Relaxed crystal structures

CeZrV2Ge2 (P21/m), relaxed in PBE:
{"group": "P2_1/m", "cell": {"a": 3.825, "b": 3.753, "c": 15.127, "beta": 93.02}, "sites": [["Ce", "2e", 0.3359, 0.25, 0.4394], ["Zr", "2e", 0.2349, 0.25, 0.9303], ["V", "2e", 0.7994, 0.25, 0.239], ["V", "2e", 0.698, 0.25, 0.7593], ["Ge", "2e", 0.1751, 0.25, 0.645], ["Ge", "2e", 0.2749, 0.25, 0.1204]]}
